Relaxed crystal structures

VSb3C8N8H20F24 (P1), relaxed in r2SCAN+rVV10:
{"group": "P1", "cell": {"a": 7.465, "b": 9.293, "c": 9.774, "alpha": 89.99, "beta": 99.8, "gamma": 90.27}, "sites": [["V", "1a", 0.2134, 0.1774, 0.4367], ["Sb", "1a", 0.7878, 0.8232, 0.5621], ["Sb", "1a", 0.787, 0.6773, 0.0611], ["Sb", "1a", 0.213, 0.3213, 0.9386], ["C", "1a", 0.2595, 0.718, 0.8032], ["C", "1a", 0.7458, 0.2813, 0.198], ["C", "1a", 0.7299, 0.2177, 0.691], ["C", "1a", 0.263, 0.7837, 0.3056], ["C", "1a", 0.3118, 0.6438, 0.6858], ["C", "1a", 0.6922, 0.3551, 0.3151], ["C", "1a", 0.6852, 0.1443, 0.8118], ["C", "1a", 0.3134, 0.8571, 0.1868], ["N", "1a", 0.3069, 0.6276, 0.3028], ["N", "1a", 0.6862, 0.3733, 0.6957], ["N", "1a", 0.6965, 0.1261, 0.1995], ["N", "1a", 0.3056, 0.8737, 0.8002], ["N", "1a", 0.356, 0.5856, 0.5933], ["N", "1a", 0.6467, 0.4129, 0.4073], ["N", "1a", 0.6463, 0.0877, 0.9072], ["N", "1a", 0.3554, 0.9141, 0.0927], ["H", "1a", 0.1141, 0.7056, 0.8023], ["H", "1a", 0.8918, 0.2918, 0.2012], ["H", "1a", 0.8739, 0.2054, 0.686], ["H", "1a", 0.1181, 0.7962, 0.3062], ["H", "1a", 0.2091, 0.5718, 0.2373], ["H", "1a", 0.7844, 0.4286, 0.7613], ["H", "1a", 0.7923, 0.0688, 0.2647], ["H", "1a", 0.211, 0.9296, 0.7324], ["H", "1a", 0.3171, 0.5866, 0.4026], ["H", "1a", 0.6758, 0.4151, 0.5962], ["H", "1a", 0.6855, 0.0856, 0.0995], ["H", "1a", 0.3123, 0.9157, 0.8992], ["H", "1a", 0.3321, 0.6714, 0.8991], ["H", "1a", 0.676, 0.3293, 0.1019], ["H", "1a", 0.6504, 0.1707, 0.5975], ["H", "1a", 0.3373, 0.8313, 0.4007], ["H", "1a", 0.4297, 0.6116, 0.2717], ["H", "1a", 0.5637, 0.3889, 0.7275], ["H", "1a", 0.573, 0.1114, 0.2301], ["H", "1a", 0.4307, 0.889, 0.7724], ["F", "1a", 0.0141, 0.2402, 0.4919], ["F", "1a", 1.0022, 0.758, 0.5046], ["F", "1a", 0.9987, 0.7476, 0.0023], ["F", "1a", 0.0046, 0.2473, 0.9996], ["F", "1a", 0.0778, 0.0821, 0.2963], ["F", "1a", 0.9298, 0.9227, 0.7128], ["F", "1a", 0.9309, 0.5807, 0.2125], ["F", "1a", 0.0646, 0.4154, 0.7879], ["F", "1a", 0.2186, 0.156, 0.827], ["F", "1a", 0.7861, 0.8431, 0.173], ["F", "1a", 0.7894, 0.6572, 0.674], ["F", "1a", 0.2133, 0.3323, 0.3303], ["F", "1a", 0.2121, 0.0201, 0.5416], ["F", "1a", 0.7878, 0.9925, 0.4542], ["F", "1a", 0.7911, 0.5079, 0.9539], ["F", "1a", 0.2059, 0.4904, 0.0458], ["F", "1a", 0.3677, 0.2355, 0.089], ["F", "1a", 0.6376, 0.7666, 0.91], ["F", "1a", 0.6415, 0.7306, 0.411], ["F", "1a", 0.3523, 0.2655, 0.5772], ["F", "1a", 0.4143, 0.1123, 0.3779], ["F", "1a", 0.5732, 0.8909, 0.6218], ["F", "1a", 0.5743, 0.6057, 0.122], ["F", "1a", 0.4221, 0.397, 0.8751]]}
